Relaxed structures: P4/nmm LaCuOS(101) on R-3c Al2O3(0001)

2 cells of LaCuOS(101) on 4 of Al2O3(0001), with [010] along [10-10]; the film is strained by +3.7% and +1.6% in the plane and −1.6% along its normal. The learned potential PET-MAD placed the film on the substrate, for up to three pairs of terminations. DFT then relaxed up to 6 Å on each side of the interface, with the rest of the substrate held and the rest of the film rigid, and the same atoms of each slab alone.

The strained slab of P4/nmm LaCuOS(101) alone (24 Cu, 24 La, 24 O and 24 S atoms), relaxed in r2SCAN+rVV10:
96
Lattice="0 8.2256 0 -9.4981 0 0 0 0 33.6" pbc="T T F"
La -9.061 0.982 6.663
La -9.061 5.095 6.663
O -8.08 3.038 6.843
O -8.08 7.151 6.843
S -1.864 3.034 7.52
S -1.864 7.147 7.52
Cu -2.956 0.976 7.644
Cu -2.956 5.09 7.644
S -5.126 0.98 8.343
S -5.126 5.094 8.343
O -8.535 0.982 8.783
O -8.534 5.095 8.783
Cu -3.925 3.035 8.971
Cu -3.925 7.149 8.974
La -7.358 3.039 9.208
La -7.357 7.152 9.209
La -1.017 0.984 10.143
La -1.017 5.097 10.143
Cu -4.67 0.987 10.626
O -9.346 3.04 10.571
Cu -4.669 5.085 10.626
O -9.346 7.153 10.571
S -3.33 3.037 11.231
S -3.332 7.15 11.231
S -6.681 0.986 11.819
S -6.681 5.099 11.819
O -0.681 0.983 12.395
Cu -5.447 3.048 12.369
O -0.681 5.096 12.395
Cu -5.447 7.161 12.369
La -9.069 3.045 12.93
La -9.069 7.158 12.93
La -2.685 0.976 13.607
La -2.685 5.089 13.607
O -1.58 3.039 14.139
O -1.58 7.152 14.139
Cu -6.32 0.989 14.16
Cu -6.32 5.102 14.16
S -5.087 3.042 14.712
S -5.087 7.155 14.712
S -8.39 0.986 15.351
S -8.39 5.099 15.351
O -2.39 0.983 15.927
Cu -7.156 3.048 15.901
O -2.39 5.096 15.927
Cu -7.156 7.161 15.901
La -1.279 3.045 16.462
La -1.279 7.158 16.462
La -4.394 0.976 17.138
La -4.394 5.089 17.138
Cu -8.029 0.989 17.692
O -3.289 3.039 17.671
Cu -8.029 5.102 17.692
O -3.289 7.152 17.671
S -6.796 3.042 18.244
S -6.796 7.155 18.244
S -0.601 0.986 18.883
S -0.601 5.099 18.883
Cu -8.865 3.048 19.433
Cu -8.865 7.161 19.433
O -4.099 0.983 19.459
O -4.099 5.096 19.459
La -2.988 3.045 19.993
La -2.988 7.158 19.993
La -6.103 0.976 20.67
La -6.103 5.089 20.67
Cu -0.24 0.989 21.224
O -4.997 3.039 21.202
Cu -0.24 5.102 21.224
O -4.997 7.152 21.202
S -8.505 3.042 21.776
S -8.505 7.155 21.776
S -2.34 0.984 22.354
S -2.34 5.097 22.354
O -5.825 0.982 23.01
Cu -1.048 3.045 22.952
O -5.825 5.095 23.01
Cu -1.048 7.158 22.952
La -4.671 3.037 23.448
La -4.671 7.15 23.448
La -7.829 0.983 24.367
La -7.829 5.096 24.367
Cu -1.732 0.987 24.609
Cu -1.732 5.1 24.609
O -6.645 3.038 24.783
O -6.645 7.151 24.783
S -0.538 3.043 25.242
S -0.538 7.155 25.242
Cu -2.713 3.039 25.94
Cu -2.713 7.152 25.94
S -3.829 0.98 26.05
S -3.829 5.093 26.05
O -7.111 0.982 26.709
O -7.111 5.094 26.709
La -6.134 3.042 26.904
La -6.134 7.154 26.904

The interface (64 Al, 24 Cu, 24 La, 120 O and 24 S atoms), relaxed in r2SCAN+rVV10:
256
Lattice="0 8.2256 0 -9.4981 0 0 0 0 51.2" pbc="T T F"
Al -4.748 2.742 6.686
Al 0.001 2.742 6.686
Al -7.123 6.855 6.686
Al -2.374 6.855 6.686
O -6.249 0.062 6.879
O -1.5 0.062 6.879
O -8.694 1.268 6.879
O -3.945 1.268 6.879
O -6.427 2.781 6.879
O -1.678 2.781 6.879
O -8.623 4.175 6.879
O -3.874 4.175 6.879
O -6.32 5.381 6.879
O -1.571 5.381 6.879
O -8.802 6.894 6.879
O -4.053 6.894 6.879
Al -7.123 1.37 7.762
Al -2.374 1.37 7.762
Al -4.749 5.483 7.762
Al 0 5.483 7.762
Al -4.749 0 8.025
Al 0 0 8.025
Al -7.123 4.112 8.025
Al -2.374 4.112 8.025
O -7.861 0.089 9.026
O -3.112 0.089 9.026
O -5.646 1.371 9.027
O -0.896 1.371 9.027
O -7.864 2.649 9.025
O -3.115 2.649 9.025
O -5.486 4.202 9.026
O -0.737 4.202 9.026
O -8.02 5.484 9.027
O -3.271 5.484 9.027
O -5.489 6.762 9.025
O -0.74 6.762 9.025
Al -4.749 2.741 9.901
Al 0 2.741 9.901
Al -7.123 6.854 9.901
Al -2.375 6.854 9.901
Al -7.124 1.371 10.357
Al -2.375 1.371 10.357
Al -4.749 5.484 10.357
Al 0 5.484 10.357
O -8.771 1.482 11.203
O -4.022 1.482 11.203
O -6.203 2.742 11.203
O -1.454 2.742 11.203
O -8.771 4.001 11.203
O -4.022 4.001 11.203
O -6.396 5.595 11.203
O -1.647 5.595 11.203
O -8.578 6.855 11.203
O -3.829 6.855 11.203
O -6.396 8.114 11.203
O -1.647 8.114 11.203
Al -4.749 0 12.041
Al 0 0 12.041
Al -7.124 4.113 12.041
Al -2.375 4.113 12.041
Al -4.749 2.742 12.524
Al 0 2.742 12.524
Al -7.124 6.855 12.524
Al -2.375 6.855 12.524
O -8.044 0 13.362
O -3.295 0 13.362
O -5.476 1.26 13.362
O -0.727 1.26 13.362
O -7.851 2.853 13.362
O -3.102 2.853 13.362
O -5.669 4.113 13.362
O -0.92 4.113 13.362
O -7.851 5.372 13.362
O -3.102 5.372 13.362
O -5.476 6.966 13.362
O -0.727 6.966 13.362
Al -7.124 1.371 14.2
Al -2.375 1.371 14.2
Al -4.749 5.484 14.2
Al 0 5.484 14.2
Al -4.749 0 14.682
Al 0 0 14.682
Al -7.124 4.113 14.682
Al -2.375 4.113 14.682
O -6.396 0.111 15.521
O -1.647 0.111 15.521
O -8.578 1.371 15.521
O -3.829 1.371 15.521
O -6.396 2.631 15.521
O -1.647 2.631 15.521
O -8.771 4.224 15.521
O -4.022 4.224 15.521
O -6.203 5.484 15.521
O -1.454 5.484 15.521
O -8.771 6.743 15.521
O -4.022 6.743 15.521
Al -4.749 2.742 16.358
Al 0 2.742 16.358
Al -7.124 6.855 16.358
Al -2.375 6.855 16.358
Al -7.124 1.371 16.841
Al -2.375 1.371 16.841
Al -4.749 5.484 16.841
Al 0 5.484 16.841
O -5.476 1.482 17.679
O -0.727 1.482 17.679
O -8.044 2.742 17.679
O -3.295 2.742 17.679
O -5.476 4.001 17.679
O -0.727 4.001 17.679
O -7.851 5.595 17.679
O -3.102 5.595 17.679
O -5.669 6.855 17.679
O -0.92 6.855 17.679
O -7.851 8.114 17.679
O -3.102 8.114 17.679
Al -7.139 4.14 18.546
Al -2.347 4.118 18.534
Al -4.762 8.195 18.524
Al -0.004 8.222 18.512
Al -4.749 2.754 18.907
Al -0.002 2.735 19.008
Al -7.117 6.852 19.011
Al -2.369 6.862 19.009
O -6.205 0.017 19.843
O -1.463 0.024 19.817
O -8.729 1.258 19.835
O -1.642 2.838 19.84
O -1.644 5.373 19.811
O -8.744 6.938 19.846
O -4.026 6.986 19.822
O -6.325 2.798 19.937
O -8.561 4.102 19.877
O -3.897 4.075 19.901
O -6.394 5.374 19.856
O -4.059 1.397 19.985
Al -7.143 1.327 20.816
Al -9.49 5.498 20.847
Al -2.325 1.367 20.902
Al -4.752 5.507 20.892
Al -2.36 4.151 21.138
Al -9.479 8.207 21.092
Al -7.136 4.116 21.195
Al -4.735 8.196 21.156
Al -4.715 2.716 21.573
O -0.784 4.258 21.941
O -0.679 6.813 21.916
O -7.886 0.056 22.025
O -3.154 0.082 21.98
O -0.825 1.29 21.961
O -7.897 2.651 22.049
O -3.046 2.721 22.015
O -5.527 4.184 21.979
O -3.22 5.484 21.966
O -5.445 6.807 21.975
O -5.647 1.31 22.085
O -7.969 5.398 22.148
Al -0.12 2.777 22.406
Al -2.309 6.872 22.446
Al -7.054 6.815 22.548
La -7.332 1.264 24.181
O -6.885 7.039 24.318
O -6.541 3.299 24.628
S -0.464 2.796 24.67
S -1.99 6.927 24.692
La -7.822 5.021 25.141
Cu -1.361 0.808 25.299
Cu -1.526 4.687 25.296
La -4.685 3.161 25.93
La -4.788 7.197 25.855
O -5.735 1.043 26.06
O -5.858 5.219 26.396
Cu -0.895 6.825 26.685
Cu -0.914 2.766 27.074
S -2.525 1.151 27.265
S -2.503 5.055 27.318
S -8.479 7.21 27.709
S -8.365 3.257 27.799
O -5.154 3.091 28.182
O -5.125 7.269 28.168
Cu -0.52 0.6 28.317
Cu -0.371 4.974 28.346
La -6.232 1.068 28.669
La -6.25 5.19 28.785
La -3.167 3.096 29.525
La -3.167 7.209 29.525
O -4.272 1.046 30.057
Cu -9.03 3.109 30.078
O -4.272 5.159 30.057
Cu -9.03 7.221 30.078
S -0.765 1.049 30.63
S -0.765 5.162 30.63
S -6.96 3.106 31.269
S -6.96 7.218 31.269
Cu -8.194 1.055 31.819
O -3.462 3.103 31.845
Cu -8.194 5.168 31.819
O -3.462 7.216 31.845
La -4.573 1.052 32.38
La -4.573 5.165 32.38
La -1.458 3.096 33.057
La -1.458 7.209 33.057
O -2.563 1.046 33.589
Cu -7.321 3.109 33.61
O -2.563 5.159 33.589
Cu -7.321 7.221 33.61
S -8.554 1.049 34.162
S -8.554 5.162 34.162
S -5.251 3.106 34.801
S -5.251 7.218 34.801
Cu -6.485 1.055 35.351
O -1.753 3.103 35.377
Cu -6.485 5.168 35.351
O -1.753 7.216 35.377
La -2.864 1.052 35.912
La -2.864 5.165 35.912
La -9.247 3.096 36.588
La -9.247 7.209 36.588
O -0.854 1.046 37.121
Cu -5.612 3.109 37.142
O -0.854 5.159 37.121
Cu -5.612 7.221 37.142
S -6.845 1.049 37.694
S -6.845 5.162 37.694
S -3.542 3.106 38.333
S -3.542 7.218 38.333
Cu -4.776 1.055 38.883
O -0.045 3.103 38.909
Cu -4.776 5.168 38.883
O -0.045 7.216 38.909
La -1.155 1.052 39.443
La -1.155 5.165 39.443
La -7.534 3.105 40.113
La -7.534 7.218 40.113
O -8.62 1.049 40.673
Cu -3.89 3.111 40.679
O -8.62 5.161 40.673
Cu -3.89 7.224 40.679
S -5.254 1.052 41.178
S -5.254 5.165 41.178
S -1.762 3.111 41.749
S -1.762 7.223 41.749
Cu -3.235 1.053 42.266
Cu -3.235 5.166 42.266
O -7.887 3.105 42.493
O -7.887 7.218 42.493
La -8.932 1.048 42.955
La -8.932 5.161 42.955
La -5.913 3.105 43.757
Cu -2.754 3.106 43.827
La -5.913 7.218 43.757
Cu -2.754 7.219 43.827
O -6.971 1.049 44.183
O -6.971 5.162 44.183
S -3.461 1.051 44.579
S -3.461 5.163 44.579

The strained slab of P4/nmm LaCuOS(101) alone (24 Cu, 24 La, 24 O and 24 S atoms), relaxed in r2SCAN+rVV10:
96
Lattice="0 8.2256 0 -9.4981 0 0 0 0 33.6" pbc="T T F"
S -0.845 2.794 6.709
S -0.845 6.906 6.71
O -6.773 3.064 7.015
O -6.774 7.177 7.015
La -7.831 0.993 7.43
La -7.831 5.106 7.43
Cu -1.494 0.649 7.564
Cu -1.494 4.762 7.565
La -4.838 3.083 8.311
La -4.838 7.196 8.311
O -5.886 1.03 8.736
O -5.886 5.143 8.736
Cu -0.862 2.68 9.001
Cu -0.861 6.793 9.001
S -2.587 1.11 9.516
S -2.588 5.223 9.516
S -8.462 3.183 10.079
S -8.462 7.296 10.079
Cu -0.569 0.669 10.596
O -5.181 3.098 10.585
Cu -0.569 4.781 10.595
O -5.181 7.211 10.585
La -6.276 1.046 11.141
La -6.277 5.159 11.141
La -3.156 3.087 11.836
La -3.156 7.2 11.836
O -4.261 1.037 12.369
Cu -9.019 3.1 12.39
O -4.261 5.15 12.369
Cu -9.019 7.213 12.39
S -0.754 1.04 12.942
S -0.754 5.153 12.942
S -6.949 3.097 13.581
S -6.949 7.21 13.581
Cu -8.183 1.046 14.131
Cu -8.183 5.159 14.131
O -3.451 3.094 14.157
O -3.451 7.207 14.157
La -4.562 1.044 14.691
La -4.562 5.156 14.691
La -1.447 3.087 15.368
La -1.447 7.2 15.368
O -2.553 1.037 15.901
Cu -7.31 3.1 15.922
O -2.553 5.15 15.901
Cu -7.31 7.213 15.922
S -8.543 1.04 16.474
S -8.543 5.153 16.474
S -5.241 3.097 17.113
S -5.241 7.21 17.113
Cu -6.474 1.046 17.663
O -1.743 3.094 17.689
Cu -6.474 5.159 17.663
O -1.743 7.207 17.689
La -2.853 1.044 18.223
La -2.853 5.156 18.223
La -9.237 3.087 18.9
La -9.237 7.2 18.9
O -0.844 1.037 19.432
O -0.844 5.15 19.432
Cu -5.601 3.1 19.453
Cu -5.601 7.213 19.453
S -6.835 1.04 20.006
S -6.835 5.153 20.006
S -3.532 3.097 20.645
S -3.532 7.21 20.645
Cu -4.766 1.046 21.194
O -0.034 3.094 21.22
Cu -4.766 5.159 21.194
O -0.034 7.207 21.22
La -1.144 1.044 21.755
La -1.144 5.156 21.755
La -7.523 3.096 22.424
La -7.523 7.209 22.424
O -8.61 1.04 22.985
Cu -3.879 3.102 22.991
O -8.61 5.153 22.985
Cu -3.879 7.215 22.991
S -5.243 1.044 23.489
S -5.243 5.156 23.489
S -1.751 3.102 24.06
S -1.751 7.215 24.06
Cu -3.224 1.045 24.578
Cu -3.224 5.157 24.578
O -7.876 3.096 24.805
O -7.876 7.209 24.805
La -8.921 1.039 25.267
La -8.921 5.152 25.267
La -5.902 3.097 26.069
Cu -2.743 3.097 26.139
La -5.902 7.209 26.069
Cu -2.743 7.21 26.139
O -6.96 1.04 26.495
O -6.96 5.153 26.495
S -3.45 1.042 26.89
S -3.45 5.155 26.89
